Relaxed point defects in ThIr3B2 (P6/mmm)

Each is one defect in a periodic cell, named by the atoms that it adds and removes. Nearby atoms may have rearranged, and its site needn't be the most stable one. Unless it was free, the lattice is the bulk crystal's, which may come from another functional.

One interstitial H atom (B4HIr6Th2), relaxed in LDA with the lattice free:
13
Lattice="-2.7025 -4.7276 0 5.405 0 0 0 0 6.4529" pbc="T T T"
B 0.049 -3.181 0.055
B 2.751 -1.542 0.053
Th 0.049 -0.105 0.119
Ir -1.307 -2.443 1.652
Ir 1.404 -2.443 1.652
Ir 2.751 -0.076 1.652
B 0.049 -3.181 3.249
Th 0.049 -0.105 3.185
B 2.751 -1.542 3.251
Ir 0.049 -4.669 4.878
H 2.751 -3.391 4.878
Ir -1.283 -2.308 4.878
Ir 1.38 -2.308 4.878
